Relaxed structures from a DFT study of interstitial O in amorphous In-Zn oxide (In:Zn = 1:5)

They can include metastable forms and reference structures, such as a clean host or a free molecule. Learned potentials proposed many of the starting structures, and made any amorphous part.

A periodic cell (In12O79Zn60), relaxed in r2SCAN:
151
Lattice="12.2209 0 0 0 12.2209 0 0 0 12.2209" pbc="T T T"
O 3.057 0.469 0.027
O 5.203 6.836 -0.001
Zn 7.642 1.227 0.075
Zn 3.488 5.882 0.313
O 5.527 1.801 0.401
Zn 10.36 6.067 0.447
In 4.877 11.702 0.366
O 2.743 4.023 0.614
Zn 6.557 5.518 0.569
O 0.114 5.765 0.573
O 0.366 10.11 0.591
Zn 3.495 2.229 0.664
O 11.949 0.635 0.768
Zn 10.315 1.91 0.76
Zn 1.479 11.797 0.803
In 10.682 11.141 0.901
Zn 0.298 3.789 1
O 9.147 0.301 1.13
O 10.375 7.944 1.087
O 8.415 5.854 1.204
O 7.055 9.16 1.214
In 4.917 8.533 1.296
Zn 1.22 8.577 1.292
O 2.906 7.602 1.354
Zn 8.402 7.829 1.586
O 5.358 4.755 1.907
O 7.927 2.753 1.984
O 10.746 3.327 1.982
O 4.921 10.651 2.196
In 5.875 2.804 2.305
Zn 9.069 4.467 2.527
O 3.735 2.438 2.631
Zn 2.917 4.269 2.612
Zn 0.195 5.862 2.633
O 1.964 11.761 2.71
Zn 8.555 1.042 2.78
O 0.969 4.092 2.939
Zn 6.679 10.184 2.906
O 0.625 7.773 2.984
O 10.85 10.497 2.953
O 5.626 7.62 3.105
In 10.786 8.196 3.317
O 10.643 6.035 3.443
Zn 2.598 7.547 3.419
O 8.714 8.677 3.445
Zn 5.135 5.832 3.507
Zn 3.48 10.799 3.462
O 7.539 11.798 3.52
Zn 0.208 11.482 3.577
Zn 11.322 2.526 3.748
O 3.136 5.772 3.818
In 2.572 1.338 3.937
Zn 9.124 10.654 3.876
O 0.484 1.188 4.246
O 9.662 1.533 4.285
O 6.202 2.178 4.302
Zn 7.104 7.936 4.328
O 2.967 9.171 4.348
O 8.489 4.597 4.472
O 4.053 0.03 4.745
Zn 6.078 0.227 4.694
Zn 8.049 2.745 4.717
Zn 1.142 4.111 4.942
O 6.378 9.713 4.906
Zn 10.311 5.149 5.146
O 5.297 4.892 5.205
O 2.711 2.977 5.368
Zn 4.767 3.048 5.402
O 0.393 10.849 5.444
O 11.497 3.614 5.462
O 10.883 8.254 5.538
Zn 4.637 9.12 5.474
Zn 7.104 5.131 5.824
Zn 3.44 5.689 5.841
O 9.361 10.972 5.778
Zn 1.895 9.825 5.941
O 1.221 5.763 5.987
O 7.44 7.06 6.009
Zn 0.208 7.302 6.04
Zn 0.816 0.477 6.076
In 9.602 0.757 6.277
O 4.177 7.412 6.397
Zn 11.04 10.053 6.393
O 8.39 2.401 6.607
Zn 9.264 7.548 6.574
O 6.355 12.108 6.596
In 7.477 10.359 6.723
O 3.571 10.151 6.882
In 4.245 12.156 7.016
O 11.487 0.948 7.145
O 4.807 2.108 7.122
O 10.032 5.782 7.091
O 2.27 0.717 7.315
Zn 11.641 2.895 7.281
Zn 5.905 7.245 7.256
O 1.257 8.361 7.331
Zn 9.022 4.062 7.564
Zn 6.693 2.297 7.694
In 2.869 2.727 7.746
O 7.109 4.363 7.655
O 3.14 4.862 7.657
Zn 3.168 8.347 7.778
O 6.171 9.128 7.798
O 8.998 9.112 7.753
Zn 1.153 5.236 7.871
O 11.659 10.394 8.213
O 8.697 0.425 8.266
O 0.937 3.329 8.407
Zn 0.133 12.182 8.663
O 10.28 3.2 8.76
O 8.11 11.417 8.858
O 5.466 6.468 9.014
Zn 7.677 8.412 9.029
Zn 0.301 8.747 8.979
Zn 3.744 5.78 9.182
Zn 5.079 9.956 9.209
O 4.646 11.839 9.24
O 0.027 5.803 9.348
In 10.218 6.4 9.253
Zn 6.901 5.224 9.354
O 8.216 6.64 9.426
In 9.98 10.436 9.481
O 6.809 1.946 9.602
O 3.733 8.532 9.58
Zn 6.504 0.08 9.726
Zn 9.522 1.583 9.661
O 10.755 8.347 9.841
O 3.614 2.563 10.023
Zn 11.606 3.934 10.024
O 1.369 0.004 10.102
O 10.822 0.18 10.079
Zn 3.144 0.576 10.124
O 6.624 9.209 10.43
Zn 5.383 7.707 10.536
Zn 5.506 2.783 10.726
O 2.659 5.596 10.708
O 0.975 8.32 10.847
Zn 2.223 3.648 10.867
O 10.134 5.088 10.992
Zn 0.094 1.042 11.098
O 6.669 4.392 11.13
Zn 0.885 6.365 11.064
Zn 2.645 9.125 11.077
Zn 8.555 4.068 11.271
O 0.42 3.003 11.387
O 9.094 2.257 11.461
O 9.636 10.133 11.581
Zn 11.242 8.714 11.712
O 6.747 11.809 11.66
Zn 7.674 10.071 11.826
O 4.093 9.838 11.997

A periodic cell (In12O79Zn60), relaxed in HSE06:
151
Lattice="12.2209 0 0 0 12.2209 0 0 0 12.2209" pbc="T T T"
O 3.072 0.456 0.028
Zn 7.642 1.233 0.109
Zn 3.481 5.894 0.3
O 5.528 1.81 0.411
Zn 10.353 6.071 0.448
In 4.872 11.678 0.359
O 2.777 4.023 0.611
Zn 6.55 5.51 0.562
O 0.105 5.769 0.569
O 0.362 10.11 0.588
Zn 3.515 2.219 0.673
O 11.95 0.627 0.755
Zn 10.312 1.895 0.766
Zn 1.479 11.801 0.814
In 10.691 11.139 0.906
Zn 0.274 3.798 1.003
O 9.161 0.287 1.143
O 10.377 7.947 1.088
O 8.418 5.838 1.204
O 7.056 9.147 1.208
In 4.922 8.523 1.296
Zn 1.207 8.576 1.302
O 2.906 7.613 1.35
Zn 8.411 7.823 1.592
O 5.39 4.74 1.922
O 7.911 2.71 1.976
O 10.734 3.313 1.993
O 4.922 10.646 2.185
In 5.871 2.796 2.312
Zn 9.038 4.433 2.517
O 3.734 2.43 2.64
Zn 2.908 4.258 2.61
Zn 0.185 5.874 2.628
O 1.964 11.766 2.715
Zn 8.555 1.016 2.792
O 0.965 4.105 2.929
Zn 6.672 10.168 2.901
O 0.622 7.784 2.991
O 10.853 10.497 2.951
O 5.636 7.618 3.094
In 10.786 8.197 3.323
Zn 2.602 7.552 3.41
O 8.72 8.673 3.444
Zn 5.128 5.831 3.5
O 10.651 6.058 3.458
Zn 3.483 10.806 3.453
O 7.536 11.774 3.519
Zn 0.214 11.478 3.591
Zn 11.31 2.51 3.766
O 3.137 5.774 3.808
In 2.576 1.337 3.943
Zn 9.128 10.642 3.888
O 0.501 1.19 4.247
O 9.65 1.516 4.301
O 6.205 2.17 4.295
Zn 7.107 7.934 4.331
O 2.973 9.177 4.345
O 8.489 4.58 4.465
O 4.048 0.034 4.742
Zn 6.078 0.221 4.693
Zn 8.05 2.732 4.731
Zn 1.135 4.114 4.933
O 6.381 9.701 4.908
Zn 10.309 5.143 5.138
O 5.298 4.892 5.203
O 2.712 2.98 5.354
Zn 4.768 3.047 5.394
O 11.494 3.609 5.462
O 10.881 8.259 5.537
Zn 4.634 9.124 5.482
O 0.394 10.85 5.455
Zn 7.104 5.13 5.819
Zn 3.442 5.691 5.837
O 9.352 10.982 5.787
Zn 1.903 9.83 5.936
O 1.212 5.764 5.983
O 7.436 7.053 6.01
Zn 0.211 7.313 6.046
Zn 0.808 0.479 6.081
In 9.588 0.754 6.294
O 4.173 7.415 6.401
Zn 11.032 10.055 6.397
O 8.39 2.396 6.616
Zn 9.258 7.549 6.582
O 6.345 12.084 6.591
In 7.472 10.351 6.715
O 3.575 10.167 6.881
In 4.249 12.165 7.012
O 11.474 0.942 7.139
O 4.806 2.111 7.117
O 10.035 5.787 7.093
O 2.289 0.731 7.289
Zn 11.639 2.884 7.285
Zn 5.898 7.247 7.258
O 1.253 8.374 7.334
Zn 9.029 4.064 7.564
Zn 6.686 2.326 7.71
In 2.87 2.728 7.726
O 7.119 4.369 7.655
O 3.139 4.853 7.654
O 8.992 9.127 7.746
Zn 3.165 8.365 7.769
O 6.177 9.127 7.79
Zn 1.152 5.222 7.861
O 11.643 10.392 8.224
O 8.698 0.414 8.279
O 0.946 3.322 8.385
Zn 0.113 12.178 8.671
O 10.282 3.2 8.763
O 8.132 11.436 8.862
O 5.461 6.473 9.023
Zn 7.681 8.424 9.027
Zn 0.293 8.753 8.984
Zn 3.758 5.745 9.183
Zn 5.08 9.959 9.189
O 4.654 11.842 9.234
Zn 6.908 5.247 9.348
O 0.019 5.804 9.336
In 10.22 6.408 9.253
O 8.229 6.65 9.394
In 9.979 10.443 9.488
O 6.807 1.946 9.607
O 3.737 8.543 9.57
Zn 6.508 0.083 9.738
Zn 9.524 1.583 9.668
O 10.745 8.348 9.841
O 3.617 2.575 10.027
Zn 11.6 3.947 10.023
O 1.374 0.035 10.084
O 10.823 0.181 10.079
Zn 3.153 0.591 10.118
O 6.627 9.22 10.422
Zn 5.381 7.723 10.536
Zn 5.517 2.784 10.739
O 2.654 5.602 10.703
Zn 2.228 3.652 10.88
O 0.971 8.324 10.851
O 10.127 5.106 10.981
Zn 0.879 6.369 11.05
Zn 0.101 1.05 11.093
O 6.684 4.399 11.12
Zn 2.654 9.114 11.064
Zn 8.566 4.061 11.278
O 0.414 3.017 11.387
O 9.095 2.252 11.47
O 9.642 10.148 11.581
Zn 11.235 8.729 11.71
O 6.736 11.817 11.678
Zn 7.669 10.076 11.829
O 4.095 9.819 12.008
O 5.203 6.84 12.218

A periodic cell (In12O79Zn60, charge -1, net moment 1 μB), relaxed in r2SCAN:
151
Lattice="12.2209 0 0 0 12.2209 0 0 0 12.2209" pbc="T T T"
Zn 7.655 1.29 0.216
In 4.814 11.39 0.152
Zn 3.57 5.786 0.347
O 5.672 2.075 0.403
Zn 10.413 5.996 0.448
Zn 6.625 5.446 0.486
O 0.16 5.695 0.601
Zn 1.77 8.706 0.595
Zn 10.414 1.877 0.737
Zn 3.701 2.251 0.719
O 2.787 3.98 0.651
O 12.16 0.632 0.785
O 0.457 10.078 0.791
Zn 1.706 11.677 0.792
Zn 0.391 3.722 1.027
In 10.868 11.168 0.993
O 10.448 7.867 1.11
O 9.29 0.295 1.216
O 8.464 5.786 1.183
In 5.133 8.365 1.221
O 7.25 9.132 1.151
O 3.052 7.529 1.361
Zn 8.483 7.741 1.595
O 5.434 4.794 1.902
O 10.84 3.24 2.02
O 8.038 2.728 2.063
O 4.925 10.415 2.06
In 5.99 2.872 2.368
Zn 9.156 4.467 2.581
O 3.838 2.476 2.701
Zn 2.974 4.284 2.657
Zn 0.183 5.811 2.674
O 2.076 11.777 2.732
Zn 6.724 10.136 2.832
Zn 8.664 1.012 2.862
O 1.043 4.074 2.962
O 5.854 7.555 3.034
O 10.925 10.462 3.019
Zn 2.569 7.593 3.31
In 10.833 8.176 3.29
O 10.565 5.937 3.403
O 8.76 8.668 3.437
Zn 3.581 10.756 3.407
Zn 5.203 5.846 3.52
O 7.544 11.749 3.467
O 0.622 7.538 3.551
Zn 0.321 11.417 3.586
Zn 11.291 2.435 3.815
O 3.224 5.833 3.788
In 2.618 1.322 3.91
Zn 9.169 10.646 3.87
O 0.527 1.158 4.239
O 6.259 2.155 4.344
Zn 7.209 7.917 4.363
O 3.011 9.171 4.357
O 9.653 1.472 4.456
O 8.472 4.562 4.559
O 4.122 0.003 4.721
Zn 6.151 0.195 4.683
Zn 8.101 2.7 4.83
Zn 1.134 4.054 4.948
O 6.389 9.664 4.918
O 5.306 4.871 5.211
Zn 10.291 5.14 5.189
O 2.724 2.931 5.379
Zn 4.784 3.026 5.372
O 11.486 3.605 5.473
O 10.852 8.196 5.521
Zn 4.647 9.088 5.464
O 0.43 10.818 5.471
Zn 0.375 7.332 5.613
Zn 3.432 5.667 5.796
O 9.373 10.957 5.751
Zn 7.091 5.107 5.897
O 1.265 5.705 5.975
Zn 1.947 9.828 5.958
Zn 0.803 0.466 6.065
O 7.413 7.041 6.063
O 4.19 7.39 6.412
Zn 11.021 9.991 6.382
In 9.52 0.664 6.535
Zn 9.284 7.525 6.57
O 6.399 12.055 6.597
O 8.321 2.352 6.743
In 7.497 10.301 6.707
O 3.644 10.159 6.92
In 4.283 0.001 6.968
O 4.806 2.118 7.112
O 11.511 0.929 7.161
O 9.938 5.729 7.165
O 1.178 8.314 7.218
O 2.268 0.692 7.337
Zn 11.591 2.87 7.285
Zn 5.913 7.289 7.31
O 3.146 4.835 7.63
In 2.836 2.724 7.715
Zn 8.958 4.019 7.665
Zn 3.02 8.135 7.72
O 8.96 9.101 7.668
Zn 6.632 2.321 7.794
O 7.049 4.408 7.771
Zn 1.109 5.26 7.839
O 6.179 9.129 7.973
O 11.619 10.367 8.221
O 0.907 3.34 8.379
O 8.84 12.19 8.443
Zn 0.18 12.118 8.646
O 10.259 3.144 8.796
Zn 0.125 8.619 8.842
Zn 4.694 10.023 8.789
O 5.323 6.619 9.087
Zn 3.765 5.581 9.204
Zn 7.703 8.542 9.154
O 4.752 11.874 9.23
O 0.028 5.825 9.345
In 10.159 6.387 9.276
Zn 6.837 5.413 9.414
O 3.352 8.765 9.492
In 9.875 10.569 9.468
Zn 9.502 1.452 9.633
O 6.888 1.739 9.604
O 8.157 6.786 9.601
Zn 6.842 12.027 9.696
O 10.682 8.327 9.806
O 3.647 2.588 9.945
Zn 11.66 3.892 9.996
O 7.77 10.266 9.991
O 11.033 0.272 10.077
Zn 3.262 0.627 10.109
O 1.562 11.87 10.063
Zn 2.095 9.991 10.415
Zn 4.838 7.853 10.51
Zn 5.64 2.679 10.714
O 2.672 5.582 10.737
Zn 2.295 3.619 10.921
O 0.902 8.366 10.927
O 6.756 4.348 11.042
O 10.17 5.049 10.964
Zn 0.258 0.969 11.119
Zn 0.899 6.383 11.063
Zn 8.623 3.969 11.187
O 0.5 2.949 11.36
O 9.145 2.174 11.471
O 5.207 9.456 11.523
Zn 11.232 8.708 11.708
O 9.901 10.21 11.661
Zn 7.884 10.248 11.935
O 6.753 11.896 11.867
O 5.236 6.717 12.085
O 3.219 0.571 12.196
O 2.974 10.189 12.163

A periodic cell (In12O78Zn60), relaxed in r2SCAN:
150
Lattice="12.2209 0 0 0 12.2209 0 0 0 12.2209" pbc="T T T"
O 3.223 0.433 0.055
Zn 7.68 1.323 0.247
In 4.951 11.49 0.25
O 5.566 1.97 0.421
Zn 3.614 5.75 0.42
Zn 6.597 5.525 0.477
Zn 10.373 6.006 0.464
O 0.119 5.697 0.635
Zn 3.612 2.203 0.749
O 2.73 3.945 0.684
O 12.146 0.708 0.818
Zn 10.401 1.883 0.764
Zn 1.597 8.611 0.857
O 0.694 10.239 0.874
Zn 0.353 3.727 1.046
O 7.119 9.169 1.042
In 10.961 11.157 1.001
Zn 1.679 11.906 0.971
O 10.396 7.902 1.088
O 9.337 0.254 1.239
O 8.418 5.825 1.199
In 4.982 8.45 1.287
O 2.99 7.513 1.457
Zn 8.392 7.791 1.544
O 5.346 4.818 1.832
O 7.958 2.688 1.96
O 10.771 3.271 2.046
O 4.916 10.489 2.134
In 5.923 2.885 2.344
Zn 9.119 4.488 2.577
O 3.789 2.482 2.73
Zn 2.904 4.273 2.687
Zn 0.134 5.812 2.694
Zn 8.64 1.028 2.846
Zn 6.75 10.113 2.834
O 2.088 11.832 2.865
O 0.981 4.074 3.004
O 5.828 7.56 3.022
O 10.936 10.454 3.022
In 10.755 8.18 3.29
O 10.518 5.973 3.419
Zn 2.545 7.569 3.423
O 8.678 8.734 3.37
O 7.517 11.764 3.449
Zn 5.168 5.844 3.501
O 0.579 7.566 3.517
Zn 3.596 10.806 3.511
Zn 0.301 11.441 3.634
Zn 11.247 2.465 3.842
O 3.199 5.805 3.828
Zn 9.174 10.717 3.85
In 2.591 1.366 4.004
O 0.482 1.194 4.278
O 6.229 2.174 4.322
Zn 7.181 7.916 4.366
O 3.007 9.182 4.382
O 9.598 1.498 4.458
O 8.431 4.572 4.535
Zn 6.153 0.214 4.696
O 4.116 0.055 4.798
Zn 8.054 2.715 4.848
O 6.371 9.667 4.92
Zn 1.093 4.073 4.993
O 5.302 4.862 5.192
Zn 10.242 5.154 5.198
Zn 4.779 3.022 5.402
O 2.694 2.958 5.455
O 11.442 3.634 5.497
O 10.812 8.221 5.509
Zn 4.645 9.075 5.487
O 0.418 10.848 5.497
Zn 0.328 7.327 5.579
O 9.341 10.995 5.744
Zn 3.441 5.629 5.831
Zn 7.069 5.132 5.906
O 1.251 5.73 6.005
Zn 1.944 9.87 5.968
Zn 0.746 0.504 6.101
O 7.399 7.065 6.076
Zn 10.987 10.035 6.342
O 4.208 7.367 6.42
In 9.478 0.697 6.558
Zn 9.266 7.546 6.601
O 6.407 12.071 6.606
In 7.475 10.296 6.694
O 8.279 2.391 6.764
O 3.643 10.172 6.918
In 4.286 0.016 7.013
O 1.169 8.331 7.148
O 11.462 0.949 7.195
O 4.775 2.131 7.151
O 9.923 5.752 7.176
Zn 11.565 2.883 7.304
O 2.197 0.662 7.448
Zn 5.913 7.298 7.368
Zn 8.926 4.05 7.687
O 3.142 4.845 7.686
Zn 2.986 8.078 7.68
O 8.962 9.139 7.681
Zn 6.603 2.383 7.843
In 2.809 2.72 7.777
O 7.017 4.464 7.801
Zn 1.104 5.268 7.868
O 6.176 9.15 7.995
O 11.611 10.42 8.179
O 0.885 3.351 8.397
O 8.823 0.021 8.498
Zn 0.062 8.648 8.662
Zn 4.625 9.999 8.747
Zn 0.319 12.089 8.662
O 10.242 3.192 8.812
Zn 3.792 5.612 9.237
O 5.319 6.7 9.174
Zn 7.704 8.558 9.17
O 4.776 11.841 9.232
In 10.173 6.366 9.291
O 0.049 5.822 9.399
O 3.272 8.731 9.442
In 9.896 10.612 9.442
Zn 6.819 5.466 9.465
Zn 9.585 1.477 9.644
O 6.837 1.763 9.635
O 8.182 6.807 9.621
Zn 6.897 12.046 9.653
O 10.772 8.315 9.76
O 11.119 0.286 10.038
O 3.597 2.515 10.006
Zn 11.654 3.896 10.027
O 7.805 10.264 10.028
Zn 3.272 0.541 10.132
O 1.624 11.716 10.208
Zn 4.618 7.927 10.613
Zn 2.206 9.876 10.683
Zn 5.594 2.665 10.758
O 2.721 5.582 10.798
Zn 2.283 3.628 10.943
O 10.14 5.047 10.991
Zn 0.283 0.964 11.137
O 6.714 4.36 11.08
Zn 0.93 6.37 11.11
Zn 8.588 3.956 11.189
O 0.949 8.34 11.201
O 0.49 2.947 11.38
O 9.166 2.171 11.468
O 10.008 10.229 11.639
Zn 11.209 8.643 11.658
O 4.129 9.643 11.773
O 6.843 11.899 11.868
Zn 8.024 10.303 11.967
O 5.211 6.857 12.117

A periodic cell (In12O79Zn60, charge -1, net moment 1 μB), relaxed in HSE06:
151
Lattice="12.2209 0 0 0 12.2209 0 0 0 12.2209" pbc="T T T"
Zn 7.656 1.3 0.242
In 4.835 11.406 0.182
Zn 3.554 5.803 0.347
O 5.666 2.074 0.414
Zn 10.407 6.006 0.444
Zn 6.614 5.443 0.488
O 2.811 3.986 0.65
O 0.151 5.699 0.594
Zn 1.792 8.745 0.58
Zn 3.706 2.247 0.728
O 12.145 0.663 0.785
Zn 10.399 1.859 0.753
O 0.505 10.131 0.772
Zn 1.708 11.733 0.828
Zn 0.355 3.728 1.03
In 10.906 11.169 0.999
O 10.449 7.875 1.109
O 7.243 9.127 1.125
O 9.303 0.261 1.229
O 8.465 5.777 1.181
In 5.128 8.367 1.227
O 3.051 7.547 1.366
Zn 8.485 7.743 1.588
O 5.456 4.776 1.915
O 8.015 2.683 2.049
O 10.815 3.237 2.032
O 4.934 10.411 2.063
In 5.983 2.863 2.375
Zn 9.144 4.457 2.579
O 3.833 2.465 2.709
Zn 2.957 4.267 2.66
Zn 0.169 5.822 2.666
Zn 6.737 10.111 2.824
O 2.087 11.786 2.755
Zn 8.657 0.985 2.865
O 1.029 4.084 2.954
O 5.864 7.551 3.019
O 10.938 10.453 3.015
Zn 2.558 7.593 3.31
In 10.824 8.173 3.293
O 10.559 5.952 3.408
O 8.757 8.67 3.429
Zn 3.592 10.76 3.412
Zn 5.191 5.845 3.509
O 0.611 7.547 3.548
O 7.544 11.722 3.471
Zn 0.329 11.41 3.606
Zn 11.282 2.419 3.828
O 3.22 5.829 3.778
In 2.625 1.32 3.927
Zn 9.185 10.639 3.88
O 0.542 1.159 4.244
O 6.261 2.146 4.338
Zn 7.209 7.911 4.362
O 3.012 9.175 4.356
O 9.645 1.452 4.461
O 8.47 4.544 4.554
O 4.124 0.007 4.726
Zn 6.157 0.188 4.686
Zn 8.104 2.684 4.836
Zn 1.126 4.056 4.942
O 6.386 9.645 4.925
O 5.304 4.868 5.204
Zn 10.288 5.128 5.181
O 2.724 2.932 5.37
Zn 4.788 3.023 5.372
O 11.483 3.598 5.475
O 10.841 8.196 5.516
Zn 4.638 9.084 5.474
O 0.425 10.82 5.487
Zn 0.37 7.337 5.607
Zn 3.434 5.665 5.792
O 9.361 10.965 5.76
Zn 7.085 5.107 5.891
O 1.257 5.706 5.97
Zn 1.948 9.832 5.954
Zn 0.791 0.467 6.071
O 7.403 7.035 6.063
O 4.187 7.388 6.418
Zn 11.005 9.986 6.391
In 9.509 0.656 6.549
Zn 9.274 7.519 6.575
O 6.393 12.028 6.595
O 8.323 2.341 6.746
In 7.486 10.282 6.695
O 3.645 10.17 6.917
In 4.29 0.004 6.967
O 4.804 2.114 7.111
O 11.497 0.921 7.161
O 9.937 5.729 7.167
O 1.167 8.324 7.211
O 2.283 0.697 7.316
Zn 11.588 2.857 7.291
Zn 5.906 7.294 7.324
O 3.139 4.818 7.624
O 8.955 9.111 7.649
In 2.834 2.717 7.698
Zn 8.959 4.016 7.656
Zn 3.007 8.142 7.709
Zn 6.631 2.332 7.804
O 7.054 4.405 7.768
Zn 1.105 5.241 7.829
O 6.187 9.128 7.984
O 11.598 10.365 8.239
O 0.914 3.327 8.362
O 8.845 12.2 8.457
Zn 0.163 12.113 8.657
O 10.258 3.152 8.796
Zn 0.107 8.617 8.839
Zn 4.688 10.022 8.774
O 5.311 6.6 9.093
Zn 3.78 5.524 9.201
Zn 7.731 8.559 9.154
O 4.752 11.873 9.217
O 0.024 5.82 9.336
In 10.158 6.381 9.273
Zn 6.843 5.421 9.41
O 3.345 8.769 9.474
In 9.874 10.597 9.48
Zn 9.507 1.465 9.641
O 6.882 1.739 9.61
O 8.165 6.787 9.564
Zn 6.842 12.027 9.7
O 10.673 8.308 9.804
O 3.644 2.598 9.953
Zn 11.655 3.901 9.995
O 7.792 10.271 10.012
O 11.036 0.285 10.08
Zn 3.276 0.63 10.11
O 1.566 11.888 10.064
Zn 2.103 10.009 10.419
Zn 4.775 7.823 10.514
Zn 5.649 2.682 10.726
O 2.675 5.593 10.731
Zn 2.293 3.631 10.933
O 0.899 8.377 10.925
O 6.763 4.356 11.041
O 10.162 5.062 10.957
Zn 0.897 6.392 11.047
Zn 0.262 0.979 11.121
Zn 8.628 3.969 11.205
O 0.497 2.965 11.36
O 9.141 2.174 11.482
O 5.159 9.458 11.525
Zn 11.232 8.715 11.699
O 9.939 10.234 11.659
O 6.754 11.899 11.881
Zn 7.933 10.285 11.959
O 5.228 6.73 12.098
O 3.086 10.136 12.107
O 3.235 0.554 12.206

A periodic cell (In12O79Zn60, charge -2), relaxed in r2SCAN:
151
Lattice="12.2209 0 0 0 12.2209 0 0 0 12.2209" pbc="T T T"
In 4.737 11.263 0.03
Zn 7.645 1.205 0.132
O 5.84 2.158 0.438
Zn 3.523 5.825 0.375
Zn 6.627 5.389 0.504
Zn 10.409 5.955 0.453
O 0.156 5.687 0.592
O 12.132 0.546 0.703
Zn 10.437 1.817 0.727
Zn 3.844 2.28 0.742
O 2.879 3.99 0.654
Zn 1.763 8.829 0.736
Zn 1.752 11.802 0.865
Zn 0.39 3.718 1.031
In 10.858 11.082 1.04
O 10.389 7.841 1.079
In 5.173 8.363 1.146
O 9.264 0.262 1.188
O 8.469 5.755 1.185
O 7.27 9.138 1.152
O 3.088 7.568 1.343
O 0.523 10.107 1.452
Zn 8.434 7.695 1.615
O 10.876 3.201 1.982
O 5.506 4.794 1.974
O 4.92 10.378 1.985
O 8.125 2.787 2.321
In 6.061 2.881 2.442
Zn 9.182 4.502 2.622
O 3.91 2.496 2.717
Zn 3.014 4.283 2.673
Zn 0.218 5.844 2.651
Zn 6.678 10.124 2.825
O 2.15 11.891 2.794
Zn 8.68 0.951 2.858
O 1.081 4.133 2.922
O 5.823 7.587 3.016
O 10.734 10.373 3.052
Zn 2.586 7.601 3.278
In 10.777 8.149 3.269
Zn 0.526 10.8 3.32
O 10.582 5.92 3.379
Zn 3.655 10.816 3.375
O 0.612 7.576 3.532
O 8.692 8.56 3.474
O 7.479 11.748 3.468
Zn 5.211 5.87 3.551
Zn 11.256 2.421 3.789
O 3.236 5.859 3.782
Zn 9.035 10.574 3.897
In 2.707 1.358 3.974
O 0.667 1.531 4.309
O 2.978 9.221 4.263
O 6.277 2.166 4.423
Zn 7.133 7.882 4.399
O 9.663 1.434 4.452
O 8.468 4.647 4.629
Zn 6.163 0.217 4.762
Zn 8.156 2.749 4.768
O 4.169 12.207 4.763
Zn 1.085 3.918 4.908
O 6.347 9.658 4.934
Zn 10.295 5.19 5.206
O 5.303 4.913 5.255
O 0.395 10.798 5.265
O 2.814 3.01 5.404
Zn 4.84 3.055 5.45
Zn 4.584 9.089 5.424
O 11.406 3.627 5.47
O 10.843 8.171 5.515
Zn 0.388 7.296 5.556
Zn 3.377 5.663 5.795
O 9.284 10.943 5.761
Zn 0.704 0.448 5.874
O 1.214 5.634 5.928
Zn 1.915 9.867 5.883
Zn 7.081 5.139 5.951
O 7.364 7.083 6.131
Zn 10.983 10.027 6.241
O 4.136 7.409 6.4
In 9.471 0.661 6.512
Zn 9.26 7.538 6.572
O 8.299 2.367 6.709
In 7.428 10.252 6.746
O 6.388 12.033 6.672
O 3.567 10.14 6.858
O 11.481 0.912 7.069
O 1.209 8.32 7.11
In 4.255 12.13 7.055
O 4.784 2.058 7.155
Zn 11.572 2.844 7.245
O 9.919 5.753 7.188
O 2.179 0.65 7.255
Zn 5.829 7.318 7.343
Zn 8.96 4.008 7.639
O 3.102 4.811 7.619
In 2.8 2.688 7.664
Zn 3.077 8.322 7.731
O 8.934 9.098 7.675
Zn 6.625 2.318 7.788
O 7.057 4.406 7.803
Zn 1.087 5.238 7.807
O 6.126 9.128 8.082
O 11.607 10.43 8.078
O 8.829 0.033 8.45
O 0.88 3.306 8.355
Zn 0.291 12.159 8.517
Zn 0.023 8.638 8.552
O 10.272 3.165 8.784
O 5.287 6.555 9.087
Zn 3.724 5.513 9.197
Zn 7.719 8.542 9.181
In 10.175 6.354 9.273
Zn 4.901 9.969 9.33
O 4.741 11.871 9.257
Zn 6.86 5.445 9.423
O 0.057 5.82 9.351
In 9.927 10.641 9.421
Zn 9.557 1.483 9.616
O 6.885 1.773 9.611
O 3.282 8.765 9.555
Zn 6.904 12.069 9.648
O 8.19 6.804 9.679
O 10.765 8.318 9.691
O 3.669 2.648 9.94
O 11.09 0.286 9.965
Zn 11.712 3.881 9.983
O 7.855 10.303 9.952
O 1.586 11.902 10.013
Zn 3.281 0.681 10.139
Zn 4.734 7.718 10.542
Zn 2.025 9.99 10.463
Zn 5.642 2.715 10.718
O 2.657 5.623 10.753
Zn 2.322 3.636 10.966
O 6.785 4.36 11.036
O 10.189 5.019 10.957
Zn 0.295 0.937 11.065
Zn 0.901 6.465 11.071
Zn 8.638 3.941 11.17
O 0.83 8.436 11.217
O 5.35 9.403 11.319
O 0.531 2.931 11.365
O 9.151 2.144 11.474
Zn 11.122 8.61 11.64
O 9.964 10.202 11.619
O 6.688 11.857 11.805
Zn 7.824 10.205 11.878
O 5.239 6.662 12.109
O 3.316 0.663 12.165
O 2.816 10.339 12.199
